Relaxed structures: I-42d CdSnP2(110) on F-43m InSb(110)

2 cells of CdSnP2(110) on 3 of InSb(110), with [1-10] along [1-1-2]; the film is strained by −2.2% and −4.4% in the plane and +2.5% along its normal. The learned potential PET-MAD placed the film on the substrate, for up to three pairs of terminations. DFT then relaxed up to 6 Å on each side of the interface, with the rest of the substrate held and the rest of the film rigid, and the same atoms of each slab alone.

The interface (22 Cd, 30 In, 44 P, 30 Sb and 22 Sn atoms), relaxed in r2SCAN+rVV10:
148
Lattice="4.6157 6.5275 0 -9.2313 6.5275 0 0 0 60.48" pbc="T T F"
Sb -4.616 5.098 7.652
Sb 0 5.098 7.652
Sb -4.616 11.625 7.652
In -2.311 3.734 8.469
In 2.305 3.734 8.469
In -2.311 10.262 8.469
In -4.609 6.472 10.153
In 0.006 6.472 10.153
Sb -6.917 8.11 10.247
Sb -2.302 8.11 10.247
Sb 2.314 8.11 10.247
In -4.609 13 10.153
In -2.308 3.264 12.521
In 2.308 3.264 12.521
Sb -4.616 4.896 12.521
Sb 0 4.896 12.521
In -2.308 9.791 12.521
Sb -4.616 11.423 12.521
In 0 0 14.829
Sb -2.308 1.632 14.829
In -4.616 6.527 14.829
In 0 6.527 14.829
Sb -6.924 8.159 14.829
Sb -2.308 8.159 14.829
In -2.308 3.264 17.137
In 2.308 3.264 17.137
Sb -4.616 4.896 17.137
Sb 0 4.896 17.137
In -2.308 9.791 17.137
Sb -4.616 11.423 17.137
In 0 0 19.445
Sb -2.308 1.632 19.445
In -4.616 6.527 19.445
In 0 6.527 19.445
Sb -6.924 8.159 19.445
Sb -2.308 8.159 19.445
In -2.308 3.264 21.752
In 2.308 3.264 21.752
Sb -4.616 4.896 21.752
Sb 0 4.896 21.752
In -2.308 9.791 21.752
Sb -4.616 11.423 21.752
In 0 0 24.06
Sb -2.308 1.632 24.06
In -4.616 6.527 24.06
In 0 6.527 24.06
Sb -6.924 8.159 24.06
Sb -2.308 8.159 24.06
Sb -0.01 4.824 26.248
In -2.352 3.282 26.321
Sb -4.684 11.32 26.34
Sb -4.636 4.953 26.369
In -6.992 9.69 26.447
In -2.297 9.841 26.356
In 0.195 6.457 28.478
In 4.314 6.431 28.607
Sb -2.079 8.092 28.589
Sb -2.394 1.837 28.67
In -4.44 6.563 28.684
Sb -7.121 8.002 28.781
Sn -6.871 4.977 30.773
Sn 0.846 4.995 30.788
P 1.114 2.504 30.904
P -1.953 8.978 30.928
P -4.344 5.524 31.029
P 3.285 5.697 31.006
Cd -1.296 1.744 31.299
Cd -4.104 7.954 31.674
Cd -0.587 8.105 32.946
Sn -2.799 4.913 32.987
P -0.39 5.583 32.951
P -2.821 2.431 33.154
P -7.342 5.557 33.213
Cd -7.593 8.039 33.243
Sn -5.089 11.478 33.258
P -5.3 9.026 33.509
P -3.836 5.674 35.183
Sn -1.767 1.658 35.31
Cd 0.509 4.948 35.263
P 2.904 5.719 35.289
P -1.576 8.888 35.264
P 0.579 2.431 35.355
Cd -6.231 4.882 35.382
Sn -3.942 8.147 35.378
P -2.828 2.404 37.416
P -5.136 8.931 37.416
Cd -2.883 4.917 37.45
P -7.418 5.705 37.488
P -0.495 5.705 37.488
Sn -7.49 8.175 37.452
Sn -0.566 8.175 37.452
Cd -5.191 11.445 37.45
Cd -1.731 1.653 39.596
P 0.657 2.442 39.558
Sn -6.335 4.912 39.594
Sn 0.588 4.912 39.594
P -3.98 5.667 39.63
P 2.943 5.667 39.63
Cd -4.039 8.18 39.596
P -1.651 8.969 39.558
Sn -2.874 4.911 41.738
P -7.443 5.668 41.702
P -0.52 5.668 41.702
Cd -7.499 8.181 41.736
Cd -0.575 8.181 41.736
Sn -5.182 11.439 41.738
P -2.803 2.442 41.773
P -5.11 8.969 41.773
P -3.958 5.706 43.843
P 2.965 5.706 43.843
Sn -1.719 1.648 43.879
P 0.635 2.403 43.915
Cd -6.346 4.916 43.882
Cd 0.577 4.916 43.882
Sn -4.027 8.175 43.879
P -1.672 8.93 43.915
P -2.828 2.404 45.987
Cd -2.883 4.917 46.022
Sn -7.49 8.175 46.024
Sn -0.566 8.175 46.024
P -5.136 8.931 45.987
Cd -5.191 11.445 46.022
P -7.418 5.705 46.059
P -0.495 5.705 46.059
Cd -1.705 1.628 48.119
Sn -6.312 4.911 48.14
Sn 0.612 4.911 48.14
Cd -4.013 8.156 48.119
P 0.685 2.431 48.172
P -3.946 5.639 48.205
P 2.978 5.639 48.205
P -1.623 8.958 48.172
P -7.443 5.716 50.212
P -0.52 5.717 50.212
P -2.816 2.362 50.31
Sn -2.836 4.846 50.327
P -5.123 8.889 50.31
Sn -5.144 11.374 50.327
Cd -7.565 8.236 50.48
Cd -0.642 8.236 50.48
Sn -1.29 1.457 52.04
Cd -6.064 4.644 52
Cd 0.859 4.644 52
Sn -3.598 7.985 52.04
P -3.759 5.572 52.551
P 3.164 5.572 52.551
P 0.788 2.309 52.861
P -1.52 8.836 52.861

The strained slab of I-42d CdSnP2(110) alone (22 Cd, 44 P and 22 Sn atoms), relaxed in r2SCAN+rVV10:
88
Lattice="4.6157 6.5275 0 -9.2313 6.5275 0 0 0 35.84" pbc="T T F"
P 0.772 2.345 6.778
P -1.536 8.873 6.778
P -3.82 5.544 7.091
P 3.104 5.544 7.091
Cd -1.397 1.492 7.648
Sn -6.032 4.58 7.629
Sn 0.891 4.58 7.629
Cd -3.704 8.019 7.648
Cd -7.604 8.277 9.168
Cd -0.681 8.277 9.168
Sn -2.827 4.922 9.316
P -7.402 5.752 9.342
P -0.479 5.752 9.342
Sn -5.135 11.45 9.316
P -2.87 2.441 9.433
P -5.178 8.968 9.433
P -3.942 5.699 11.44
P 2.981 5.699 11.44
Sn -1.739 1.644 11.515
P 0.623 2.408 11.482
Cd -6.337 4.931 11.533
Cd 0.586 4.932 11.533
Sn -4.046 8.172 11.515
P -1.684 8.936 11.482
P -2.853 2.429 13.599
Cd -2.908 4.942 13.633
Sn -7.515 8.2 13.635
Sn -0.591 8.2 13.635
P -5.161 8.956 13.599
Cd -5.216 11.47 13.633
P -7.443 5.73 13.67
P -0.52 5.73 13.67
P 0.632 2.467 15.741
P -1.676 8.994 15.741
Cd -1.756 1.678 15.779
Sn -6.36 4.937 15.776
Sn 0.563 4.937 15.776
P -4.005 5.692 15.812
P 2.918 5.692 15.812
Cd -4.064 8.205 15.779
Sn -2.899 4.936 17.92
P -7.469 5.693 17.884
P -0.545 5.693 17.884
Cd -7.524 8.206 17.918
Cd -0.6 8.206 17.918
Sn -5.207 11.464 17.92
P -2.828 2.467 17.956
P -5.136 8.994 17.956
P -3.984 5.731 20.026
P 2.94 5.731 20.026
Sn -1.745 1.673 20.062
P 0.61 2.428 20.098
Cd -6.372 4.941 20.064
Cd 0.552 4.942 20.064
Sn -4.052 8.2 20.062
P -1.698 8.955 20.098
P -2.853 2.429 22.17
Cd -2.908 4.942 22.204
P -7.443 5.73 22.242
P -0.52 5.73 22.242
Sn -7.515 8.2 22.206
Sn -0.591 8.2 22.206
P -5.161 8.956 22.17
Cd -5.216 11.47 22.204
Cd -1.731 1.653 24.302
Sn -6.337 4.936 24.322
Sn 0.586 4.936 24.322
Cd -4.038 8.181 24.302
P 0.659 2.456 24.355
P -3.971 5.664 24.387
P 2.952 5.664 24.387
P -1.648 8.983 24.355
P -7.469 5.742 26.394
P -0.545 5.742 26.394
P -2.841 2.387 26.492
Sn -2.862 4.871 26.509
P -5.149 8.915 26.492
Sn -5.169 11.399 26.509
Cd -7.59 8.261 26.662
Cd -0.667 8.261 26.662
Sn -1.315 1.482 28.222
Cd -6.089 4.669 28.182
Cd 0.834 4.669 28.182
Sn -3.623 8.01 28.222
P -3.784 5.598 28.733
P 3.139 5.598 28.733
P 0.763 2.334 29.043
P -1.545 8.861 29.043
